Relaxed structures from a DFT study of a regular Si atom (as a self-trapping site) near the interface of monoclinic HfO2(001) on amorphous SiO2

They can include metastable forms and reference structures, such as a clean host or a free molecule. Learned potentials proposed many of the starting structures, and made any amorphous part.

A periodic cell (Hf50O178Si39, charge +2), relaxed in HSE06:
267
Lattice="11.4649 0 0 0.1224 11.5557 0 0 0 26.6217" pbc="T T T"
O 10.501 1.822 0.107
O 0.54 4.068 0.054
O 2.892 8.631 0.104
O 7.948 8.823 0.103
O 3.455 11.308 0.107
O 1.198 6.728 0.223
O 6.147 4.132 0.309
O 2.795 2.279 0.527
O 9.646 5.283 0.534
O 0.602 9.295 0.523
O 7.462 0.239 0.631
Hf 5.697 11.384 0.643
O 5.468 6.985 0.775
Hf 3.555 6.765 0.933
Hf 10.007 9.002 0.961
Hf 0.791 2.22 1.211
Hf 7.754 4.479 1.232
Hf 9.133 0.778 1.396
Hf 4.719 3.176 1.379
Hf 0.134 5.576 1.574
Hf 2.409 10.084 1.558
Hf 6.825 7.992 1.663
O 1.196 0.297 1.794
O 8.305 2.675 1.814
O 3.603 4.886 1.768
O 5.835 9.716 1.885
O 10.637 7.345 2.016
O 5.471 1.445 2.374
O 10.135 10.682 2.414
O 0.91 3.765 2.544
O 7.751 6.158 2.462
O 3.282 8.34 2.587
O 10.825 1.739 2.737
O 8.618 8.662 2.717
O 6.306 4.017 2.822
O 1.662 6.262 2.847
O 3.847 10.947 2.812
O 3.544 2.838 3.247
O 10.332 5.107 3.238
O 8.153 0.548 3.291
O 1.256 9.723 3.308
O 5.902 7.575 3.501
Hf 0.334 11.538 3.644
Hf 7.14 2.274 3.66
Hf 2.618 4.603 3.682
Hf 9.495 6.955 3.691
Hf 4.832 9.328 3.741
Hf 3.97 1.038 4.025
Hf 10.856 3.338 4.136
Hf 6.319 5.679 4.149
Hf 1.767 7.913 4.139
Hf 8.668 10.288 4.086
O 1.935 0.778 4.424
O 8.851 3.032 4.505
O 4.321 5.392 4.474
O 6.652 10.033 4.456
O 11.223 7.556 4.583
O 5.859 1.296 5.043
O 1.299 3.608 5.111
O 8.212 5.916 5.118
O 10.548 10.525 5.068
O 3.643 8.228 5.18
O 11.145 1.448 5.334
O 6.594 3.76 5.38
O 2.062 6.045 5.429
O 8.939 8.368 5.37
O 4.367 10.683 5.377
O 3.597 2.002 5.938
O 8.283 11.279 5.933
O 10.494 4.369 5.965
O 1.378 8.906 6.01
O 5.959 6.566 6.059
Hf 1.592 1.712 6.266
Hf 8.476 4.05 6.314
Hf 3.94 6.343 6.344
Hf 10.844 8.61 6.332
Hf 6.285 10.953 6.276
Hf 9.903 0.414 6.692
Hf 5.327 2.732 6.695
Hf 0.761 5.039 6.764
Hf 7.697 7.34 6.766
Hf 3.123 9.633 6.763
O 2.094 11.384 7.045
O 8.97 2.235 7.131
O 4.337 4.504 7.129
O 6.687 9.101 7.099
O 11.309 6.831 7.249
O 6.212 1.037 7.665
O 1.651 3.344 7.719
O 10.886 10.271 7.674
O 8.563 5.655 7.771
O 3.991 7.923 7.79
O 0.099 1.287 7.946
O 4.78 10.508 7.95
O 7.015 3.626 7.983
O 2.437 5.902 8.048
O 9.355 8.193 8.017
O 8.838 0.098 8.511
O 4.331 2.437 8.572
O 11.17 4.699 8.657
O 6.659 7.035 8.706
O 2.092 9.302 8.725
Hf 7.91 1.876 8.88
Hf 3.317 4.154 8.93
Hf 5.67 8.799 8.924
Hf 1.083 11.102 8.869
Hf 10.226 6.499 9.039
Hf 4.712 0.585 9.273
Hf 9.377 9.848 9.31
Hf 0.147 2.86 9.356
Hf 7.099 5.193 9.402
Hf 2.466 7.437 9.407
O 2.7 0.338 9.594
O 7.396 9.591 9.68
O 9.629 2.434 9.89
O 5.057 4.919 9.853
O 0.484 7.165 9.964
O 11.267 10.081 10.249
O 6.593 0.857 10.263
O 2.041 3.093 10.295
O 8.953 5.371 10.382
O 0.459 0.958 10.53
O 7.317 3.305 10.523
O 4.348 7.758 10.456
O 5.178 10.224 10.515
O 2.75 5.564 10.642
O 9.569 7.952 10.709
O 4.324 1.532 11.125
O 8.985 10.986 11.101
O 11.277 3.761 11.309
Hf 2.326 1.134 11.496
O 6.683 6.09 11.537
O 2.081 8.462 11.541
Hf 7.099 10.522 11.548
Hf 9.211 3.653 11.581
Hf 4.701 5.896 11.609
Hf 11.313 8.394 11.684
Hf 6.131 2.22 11.789
Hf 10.604 0.076 11.853
Hf 1.607 4.431 11.965
Hf 4.077 9.444 11.998
O 2.877 10.899 12.091
O 7.385 8.77 12.321
Hf 8.305 7.062 12.395
O 4.938 3.845 12.492
O 1.644 7.474 12.496
O 9.632 1.683 12.841
O 10.887 9.941 12.761
O 7.206 0.712 12.881
O 2.531 2.815 12.882
O 7.617 3.115 13.031
O 0.728 0.652 13.146
O 9.433 4.992 13.05
O 4.162 7.707 13.133
O 5.454 10.557 13.091
O 3.176 5.479 13.184
O 10.406 7.225 13.162
O 0.616 5.285 13.423
O 4.786 1.587 13.648
Si 3.99 3.049 13.577
Si 8.232 1.751 13.674
Si 2.824 6.969 13.667
Si 10.612 5.734 13.882
Si 5.062 0.061 14.298
O 8.031 6.939 14.349
O 1.564 9.85 14.287
Si 0.814 11.315 14.495
O 3.872 3.581 15.042
O 3.913 11.036 15.048
O 2.259 7.428 15.085
O 10.783 11.071 15.109
O 8.169 1.729 15.286
O 6.164 0.238 15.428
O 10.532 5.409 15.459
O 8.96 9.113 15.511
Si 1.576 8.84 15.566
O 1.538 0.451 15.708
Si 8.229 7.669 15.767
O 11.502 8.675 15.974
Si 10.318 9.801 16.027
Si 6.881 1.413 16.278
Si 2.906 11.151 16.308
O 5.955 2.746 16.417
O 6.792 7.859 16.44
Si 4.58 3.618 16.497
O 2.442 9.631 16.687
O 4.767 5.19 16.769
O 9.075 6.858 16.902
Si 10.318 5.84 17.023
O 3.459 0.359 17.535
O 3.502 2.995 17.504
O 0.194 6.574 17.534
O 10.151 10.31 17.523
O 7.196 0.816 17.734
O 4.593 7.74 17.654
Si 6.104 8.338 17.808
Si 4.216 6.183 17.938
O 6.356 9.921 17.867
O 10.067 4.668 18.148
O 2.64 6.027 18.122
Si 3.086 1.707 18.375
O 1.515 1.673 18.688
Si 7.029 11.103 18.746
Si 1.216 6.385 18.769
Si 10.044 10.594 19.1
O 6.668 7.715 19.202
O 4.996 5.682 19.251
O 10.746 0.376 19.426
O 8.456 10.728 19.421
Si 10.726 4.378 19.643
O 1.32 7.736 19.62
O 3.992 1.751 19.687
O 0.662 5.189 19.695
Si 0.39 1.464 19.841
O 11.036 2.836 19.946
O 10.739 9.392 19.933
O 5.917 11.379 19.872
Si 6.156 6.447 20.065
O 7.388 5.458 20.317
Si 0.722 8.927 20.505
O 1.809 10.136 20.461
Si 4.811 0.797 20.695
O 9.794 4.856 20.874
O 1.17 1.008 21.204
O 5.843 1.71 21.515
Si 8.342 4.999 21.535
O 5.474 6.828 21.491
O 3.662 0.014 21.558
Si 2.185 11.247 21.592
O 5.244 4.193 21.981
O 7.766 3.58 22.129
O 0.556 8.476 22.054
Si 6.264 2.996 22.368
Si 5.048 5.694 22.563
O 8.32 6.161 22.688
O 1.708 10.612 23.028
O 3.556 5.809 23.105
Si 0.757 9.324 23.413
O 6.07 2.471 23.9
O 6.015 5.823 23.852
Si 7.414 6.582 23.979
O 10.786 9.786 23.972
O 7.148 8.147 24.242
O 10.149 0.68 24.335
O 11.251 2.966 24.417
O 1.717 4.667 24.362
O 8.291 10.403 24.5
O 3.54 1.408 24.593
Si 3.229 5.154 24.552
O 1.354 8.402 24.602
O 10.72 5.48 24.765
Si 9.818 10.75 24.803
Si 4.817 2.413 24.892
O 4.14 3.865 24.943
Si 0.343 4.34 25.061
Si 11.104 1.597 25.207
O 8.154 6.007 25.31
Si 7.291 9.389 25.277
O 1.139 1.073 25.701
O 3.46 6.196 25.709
O 5.957 10.168 25.706
Si 9.692 6.189 25.776
Si 2.778 1.079 25.985
O 10.156 7.693 26.024
Si 1.394 8.207 26.195
O 5.216 1.804 26.368
O 9.977 10.752 26.427

A periodic cell (Hf50O178Si39, charge +1, net moment 1 μB), relaxed in HSE06:
267
Lattice="11.4649 0 0 0.1224 11.5557 0 0 0 26.6217" pbc="T T T"
O 10.499 1.826 0.11
O 0.534 4.074 0.056
O 2.884 8.638 0.1
O 7.943 8.827 0.104
O 3.454 11.317 0.103
O 1.189 6.732 0.221
O 6.152 4.142 0.314
O 2.788 2.289 0.522
O 9.638 5.289 0.528
O 0.594 9.3 0.521
O 7.458 0.248 0.627
Hf 5.693 11.394 0.661
O 5.46 7.002 0.765
Hf 3.549 6.773 0.94
Hf 10.001 9.007 0.968
Hf 0.787 2.225 1.219
Hf 7.756 4.481 1.245
Hf 9.128 0.782 1.404
Hf 4.721 3.184 1.387
Hf 0.129 5.58 1.581
Hf 2.406 10.091 1.558
Hf 6.82 7.992 1.671
O 1.194 0.305 1.79
O 8.307 2.678 1.819
O 3.608 4.895 1.766
O 5.841 9.724 1.888
O 10.63 7.347 2.013
O 5.467 1.445 2.37
O 10.129 10.685 2.409
O 0.906 3.77 2.545
O 7.745 6.162 2.465
O 3.28 8.345 2.579
O 10.822 1.74 2.741
O 8.614 8.664 2.719
O 6.302 4.016 2.828
O 1.664 6.263 2.839
O 3.847 10.952 2.803
O 3.538 2.843 3.235
O 10.324 5.109 3.233
O 8.146 0.55 3.29
O 1.249 9.728 3.291
O 5.891 7.575 3.496
Hf 7.14 2.28 3.677
Hf 2.616 4.609 3.69
Hf 9.491 6.96 3.701
Hf 4.831 9.336 3.746
Hf 0.332 11.545 3.651
Hf 3.967 1.045 4.028
Hf 10.853 3.344 4.149
Hf 1.765 7.92 4.137
Hf 8.663 10.291 4.094
Hf 6.314 5.682 4.165
O 1.933 0.78 4.42
O 8.85 3.032 4.51
O 4.317 5.386 4.48
O 6.65 10.028 4.46
O 11.221 7.554 4.577
O 5.857 1.303 5.041
O 1.298 3.622 5.107
O 8.211 5.92 5.12
O 10.543 10.537 5.06
O 3.639 8.237 5.171
O 11.146 1.454 5.338
O 6.597 3.766 5.386
O 2.061 6.058 5.425
O 8.942 8.373 5.37
O 4.37 10.7 5.367
O 3.593 2.026 5.915
O 8.278 11.285 5.931
O 10.492 4.373 5.963
O 1.367 8.94 5.964
O 5.954 6.576 6.056
Hf 1.591 1.724 6.274
Hf 8.475 4.05 6.334
Hf 10.844 8.612 6.338
Hf 6.28 10.951 6.289
Hf 3.931 6.345 6.361
Hf 9.899 0.413 6.704
Hf 5.321 2.736 6.706
Hf 0.762 5.05 6.779
Hf 7.696 7.339 6.78
Hf 3.111 9.642 6.756
O 8.966 2.232 7.134
O 4.353 4.514 7.139
O 6.695 9.106 7.102
O 2.119 11.419 7.051
O 11.31 6.842 7.245
O 6.206 1.038 7.663
O 1.646 3.346 7.716
O 10.879 10.271 7.663
O 8.561 5.649 7.774
O 3.991 7.936 7.779
O 0.098 1.285 7.948
O 4.781 10.507 7.947
O 7.012 3.618 7.992
O 2.442 5.901 8.044
O 9.35 8.19 8.019
O 8.83 0.085 8.516
O 4.289 2.419 8.547
O 11.158 4.699 8.642
O 2.04 9.296 8.602
O 6.658 7.029 8.695
Hf 7.908 1.867 8.893
Hf 3.321 4.175 8.949
Hf 5.665 8.794 8.934
Hf 1.077 11.108 8.87
Hf 10.226 6.507 9.058
Hf 4.703 0.587 9.283
Hf 9.374 9.829 9.339
Hf 0.149 2.873 9.364
Hf 7.093 5.194 9.425
Hf 2.472 7.489 9.425
O 2.704 0.255 9.656
O 7.387 9.565 9.702
O 9.631 2.432 9.881
O 5.07 4.897 9.865
O 0.502 7.121 9.943
O 11.262 10.102 10.232
O 6.582 0.846 10.259
O 2.034 3.121 10.296
O 8.955 5.376 10.398
O 4.381 7.731 10.422
O 0.462 0.968 10.536
O 7.327 3.293 10.528
O 5.154 10.215 10.524
O 2.78 5.573 10.64
O 9.629 7.941 10.702
O 4.317 1.584 11.093
O 8.972 10.973 11.115
O 2.089 8.772 11.193
O 11.273 3.794 11.288
Hf 2.321 1.159 11.518
O 6.694 6.099 11.526
Hf 9.217 3.638 11.587
Hf 4.699 5.916 11.627
Hf 7.08 10.488 11.578
Hf 11.458 8.358 11.691
Hf 10.609 0.038 11.844
Hf 6.127 2.212 11.79
Hf 1.607 4.478 11.981
Hf 3.968 9.45 11.959
O 7.467 8.762 12.34
O 2.991 11.052 12.293
Hf 8.366 7.044 12.373
O 4.962 3.846 12.507
O 1.553 7.313 12.6
O 10.939 9.909 12.748
O 9.628 1.671 12.822
O 7.201 0.697 12.878
O 2.535 2.839 12.87
O 7.611 3.099 13.036
O 0.703 0.659 13.148
O 9.409 4.958 13.071
O 10.447 7.154 13.137
O 4.127 7.709 13.073
O 5.465 10.514 13.093
O 3.202 5.463 13.207
O 0.58 5.091 13.521
O 4.777 1.574 13.63
Si 3.994 3.052 13.569
Si 2.776 6.969 13.634
Si 8.233 1.734 13.661
Si 10.607 5.678 13.899
Si 5.053 0.037 14.273
O 8.069 6.93 14.345
O 1.591 9.849 14.292
Si 0.829 11.308 14.485
O 3.869 3.546 15.05
O 2.341 7.44 15.113
O 3.938 11.015 15.083
O 10.802 11.052 15.108
O 8.181 1.714 15.278
O 6.162 0.241 15.403
O 10.486 5.4 15.487
O 8.975 9.107 15.523
Si 1.608 8.827 15.562
O 1.552 0.457 15.695
Si 8.237 7.663 15.758
O 11.526 8.647 15.954
Si 10.348 9.777 16.018
Si 6.883 1.403 16.255
Si 2.907 11.149 16.311
O 5.968 2.742 16.419
O 6.791 7.862 16.419
Si 4.588 3.606 16.491
O 2.426 9.641 16.709
O 4.768 5.181 16.759
O 9.056 6.867 16.931
Si 10.294 5.841 17.04
O 3.518 2.998 17.518
O 10.195 10.286 17.521
O 3.444 0.359 17.551
O 0.176 6.567 17.551
O 4.591 7.73 17.646
O 7.199 0.803 17.715
Si 6.103 8.328 17.788
Si 4.21 6.173 17.922
O 6.348 9.912 17.868
O 2.634 6.02 18.122
O 10.048 4.668 18.171
Si 3.085 1.712 18.379
O 1.513 1.699 18.694
Si 7.033 11.097 18.729
Si 1.21 6.375 18.77
Si 10.057 10.586 19.088
O 4.989 5.673 19.24
O 6.667 7.702 19.185
O 10.751 0.373 19.422
O 8.465 10.719 19.397
O 1.319 7.723 19.629
O 3.986 1.75 19.697
Si 10.72 4.375 19.655
O 0.662 5.178 19.702
Si 0.389 1.465 19.842
O 10.742 9.393 19.944
O 5.932 11.387 19.867
O 11.024 2.832 19.966
Si 6.149 6.439 20.05
O 7.381 5.451 20.313
Si 0.725 8.92 20.506
O 1.817 10.125 20.461
Si 4.817 0.794 20.691
O 9.792 4.859 20.89
O 1.176 1 21.2
O 5.843 1.71 21.519
Si 8.334 5.005 21.536
O 5.466 6.823 21.476
O 3.671 0.003 21.554
Si 2.192 11.24 21.588
O 5.235 4.193 21.982
O 7.759 3.588 22.136
O 0.558 8.473 22.058
Si 6.258 2.999 22.371
Si 5.041 5.697 22.557
O 8.308 6.178 22.678
O 1.714 10.609 23.025
O 3.55 5.816 23.103
Si 0.755 9.328 23.413
O 6.01 5.834 23.844
O 6.066 2.474 23.902
Si 7.407 6.596 23.974
O 10.784 9.798 23.964
O 7.135 8.159 24.243
O 10.142 0.687 24.338
O 11.243 2.972 24.421
O 1.715 4.664 24.363
O 8.288 10.405 24.499
O 3.536 1.42 24.594
Si 3.225 5.162 24.554
O 1.346 8.405 24.603
O 10.72 5.488 24.764
Si 9.815 10.755 24.804
Si 4.814 2.422 24.897
O 4.143 3.878 24.938
Si 0.34 4.345 25.065
Si 11.1 1.602 25.211
O 8.154 6.017 25.296
Si 7.285 9.399 25.285
O 1.136 1.074 25.692
O 3.452 6.206 25.708
O 5.953 10.181 25.711
Si 9.689 6.198 25.774
Si 2.774 1.088 25.985
O 10.15 7.702 26.019
Si 1.387 8.211 26.197
O 5.214 1.816 26.37
O 9.975 10.753 26.425

A periodic cell (Hf50O178Si39, charge -1, net moment 1 μB), relaxed in HSE06:
267
Lattice="11.4649 0 0 0.1224 11.5557 0 0 0 26.6217" pbc="T T T"
O 10.5 1.833 0.109
O 0.523 4.087 0.056
O 2.868 8.652 0.088
O 7.933 8.836 0.1
O 3.455 11.333 0.089
O 1.168 6.741 0.202
O 6.165 4.163 0.313
O 2.777 2.308 0.511
O 9.628 5.305 0.515
O 0.581 9.316 0.513
O 7.454 0.264 0.621
Hf 5.686 11.414 0.694
O 5.439 7.03 0.763
Hf 3.53 6.791 0.961
Hf 9.991 9.023 0.978
Hf 0.783 2.241 1.232
Hf 7.761 4.493 1.262
Hf 9.12 0.798 1.417
Hf 4.733 3.204 1.403
Hf 0.124 5.595 1.59
Hf 2.406 10.109 1.556
Hf 6.814 7.995 1.681
O 1.196 0.326 1.775
O 8.316 2.692 1.817
O 3.618 4.907 1.753
O 5.856 9.739 1.886
O 10.62 7.358 1.997
O 5.471 1.453 2.362
O 10.125 10.697 2.394
O 0.906 3.785 2.545
O 7.74 6.175 2.464
O 3.285 8.368 2.56
O 10.821 1.752 2.74
O 8.612 8.676 2.714
O 6.303 4.021 2.83
O 1.685 6.282 2.8
O 3.86 10.973 2.777
O 3.548 2.864 3.228
O 10.324 5.125 3.225
O 8.144 0.568 3.285
O 1.25 9.751 3.264
O 5.889 7.592 3.493
Hf 0.216 0.013 3.662
Hf 7.147 2.3 3.706
Hf 2.618 4.629 3.699
Hf 9.489 6.98 3.716
Hf 4.838 9.361 3.752
Hf 3.971 1.063 4.042
Hf 1.77 7.941 4.132
Hf 8.664 10.307 4.107
Hf 10.855 3.362 4.171
Hf 6.316 5.696 4.189
O 1.937 0.802 4.405
O 8.854 3.048 4.511
O 4.321 5.398 4.471
O 11.225 7.574 4.55
O 6.654 10.044 4.454
O 5.864 1.33 5.037
O 10.546 10.569 5.04
O 1.31 3.65 5.099
O 8.22 5.944 5.117
O 3.643 8.266 5.148
O 11.157 1.48 5.335
O 4.382 10.738 5.342
O 6.608 3.792 5.391
O 2.065 6.088 5.389
O 8.955 8.398 5.362
O 3.598 2.053 5.903
O 1.362 8.981 5.905
O 8.282 11.307 5.923
O 10.498 4.386 5.958
O 5.955 6.597 6.049
Hf 1.595 1.753 6.295
Hf 10.853 8.63 6.342
Hf 6.282 10.971 6.304
Hf 8.479 4.067 6.366
Hf 3.922 6.361 6.378
Hf 9.906 0.43 6.723
Hf 5.316 2.769 6.74
Hf 3.105 9.669 6.746
Hf 0.78 5.075 6.797
Hf 7.695 7.359 6.803
O 2.141 11.463 7.032
O 8.973 2.246 7.132
O 4.36 4.539 7.134
O 6.712 9.134 7.089
O 11.307 6.86 7.21
O 10.88 10.285 7.636
O 6.21 1.054 7.662
O 1.649 3.357 7.712
O 4 7.968 7.747
O 8.57 5.664 7.771
O 0.105 1.293 7.946
O 4.785 10.529 7.929
O 7.024 3.627 7.999
O 2.445 5.926 7.999
O 9.354 8.204 8.015
O 8.83 0.089 8.516
O 2.004 9.329 8.48
O 4.287 2.443 8.55
O 11.168 4.722 8.616
O 6.675 7.055 8.676
Hf 7.912 1.882 8.912
Hf 1.096 11.123 8.877
Hf 3.324 4.227 9.005
Hf 5.658 8.818 8.95
Hf 10.23 6.524 9.064
Hf 4.716 0.605 9.301
Hf 0.169 2.905 9.386
Hf 2.497 7.566 9.445
Hf 9.377 9.832 9.36
Hf 7.092 5.229 9.48
O 2.72 0.263 9.662
O 7.392 9.55 9.715
O 5.086 4.926 9.814
O 9.646 2.431 9.868
O 0.5 7.171 9.882
O 11.255 10.144 10.194
O 6.607 0.85 10.258
O 2.035 3.168 10.305
O 9.002 5.375 10.399
O 4.41 7.803 10.367
O 0.481 0.99 10.547
O 7.345 3.292 10.539
O 5.158 10.258 10.517
O 2.721 5.736 10.56
O 9.671 7.924 10.712
O 4.341 1.624 11.085
O 2.102 8.854 11.087
O 8.976 10.942 11.14
O 11.277 3.848 11.25
Hf 2.338 1.194 11.535
O 6.746 6.044 11.484
Hf 9.25 3.628 11.584
Hf 4.635 5.823 11.637
Hf 7.067 10.446 11.604
Hf 0.113 8.252 11.697
Hf 6.154 2.2 11.818
Hf 10.767 11.529 11.825
Hf 3.861 9.429 11.88
Hf 1.648 4.589 12.007
O 7.511 8.73 12.345
O 3.045 11.122 12.343
Hf 8.392 6.994 12.356
O 5.081 3.813 12.618
O 1.447 6.933 12.603
O 11.027 9.839 12.713
O 9.662 1.614 12.816
O 7.217 0.655 12.891
O 2.567 2.842 12.864
O 7.66 3.05 13.046
O 3.986 7.72 13.024
O 9.368 4.922 13.095
O 10.471 7.059 13.146
O 5.475 10.464 13.099
O 0.706 0.639 13.15
O 3.244 5.398 13.301
O 4.783 1.535 13.635
Si 8.272 1.68 13.649
Si 4.012 3.035 13.573
O 0.51 4.779 13.625
Si 2.7 6.901 13.609
Si 10.626 5.573 13.902
Si 5.166 11.55 14.25
O 8.057 6.915 14.349
O 1.603 9.814 14.291
Si 0.833 11.274 14.464
O 3.854 3.454 15.085
O 2.298 7.402 15.104
O 3.945 10.985 15.106
O 10.795 11.02 15.074
O 8.2 1.658 15.277
O 6.147 0.207 15.404
O 10.448 5.386 15.514
O 8.963 9.097 15.547
Si 1.604 8.792 15.557
O 1.533 0.407 15.706
Si 8.228 7.645 15.748
O 11.521 8.639 15.971
Si 10.346 9.766 16.004
Si 6.889 1.362 16.231
Si 2.899 11.109 16.307
O 5.993 2.714 16.436
O 6.78 7.854 16.418
Si 4.6 3.561 16.491
O 2.424 9.599 16.714
O 4.769 5.142 16.763
Si 10.268 5.837 17.045
O 9.032 6.868 16.957
O 10.206 10.315 17.504
O 3.411 0.322 17.569
O 3.547 2.974 17.556
O 0.15 6.562 17.576
O 4.58 7.696 17.647
O 7.204 0.769 17.706
Si 6.088 8.305 17.78
Si 4.199 6.137 17.91
O 6.316 9.891 17.891
O 2.621 5.99 18.121
O 10.03 4.667 18.194
Si 3.076 1.683 18.38
O 1.5 1.704 18.696
Si 7.032 11.077 18.722
Si 1.202 6.361 18.771
Si 10.058 10.58 19.07
O 4.97 5.648 19.242
O 6.652 7.679 19.18
O 10.74 0.368 19.444
O 8.466 10.689 19.389
O 1.333 7.706 19.638
O 3.96 1.71 19.714
Si 10.709 4.372 19.666
O 0.653 5.171 19.718
Si 0.384 1.462 19.845
O 10.753 9.382 19.917
O 5.952 11.385 19.883
O 11.016 2.828 19.985
Si 6.13 6.42 20.042
O 7.364 5.434 20.311
Si 0.73 8.912 20.495
O 1.823 10.117 20.456
Si 4.818 0.777 20.699
O 9.782 4.856 20.904
O 1.185 0.994 21.196
O 5.829 1.714 21.526
Si 8.32 5.01 21.539
O 5.449 6.818 21.467
Si 2.196 11.231 21.586
O 3.803 11.532 21.568
O 5.22 4.196 21.992
O 0.548 8.477 22.049
O 7.745 3.595 22.146
Si 6.244 3.003 22.38
Si 5.027 5.704 22.562
O 8.288 6.199 22.663
O 1.708 10.605 23.019
O 3.538 5.832 23.108
Si 0.738 9.332 23.407
O 6.003 5.852 23.84
O 6.061 2.482 23.909
O 10.765 9.816 23.935
Si 7.397 6.622 23.97
O 7.116 8.182 24.239
O 10.135 0.7 24.333
O 11.235 2.982 24.423
O 1.709 4.669 24.365
O 8.276 10.417 24.491
O 3.533 1.443 24.592
Si 3.214 5.18 24.566
O 1.324 8.414 24.596
O 10.714 5.5 24.756
Si 9.803 10.766 24.799
Si 4.808 2.441 24.909
O 4.147 3.901 24.926
Si 0.331 4.356 25.071
Si 11.097 1.609 25.214
O 8.155 6.039 25.276
Si 7.27 9.421 25.294
O 1.134 1.072 25.666
O 3.438 6.225 25.713
O 5.944 10.208 25.715
Si 9.687 6.219 25.77
Si 2.766 1.103 25.984
O 10.142 7.725 26.002
Si 1.37 8.223 26.196
O 5.21 1.841 26.376
O 9.97 10.759 26.412
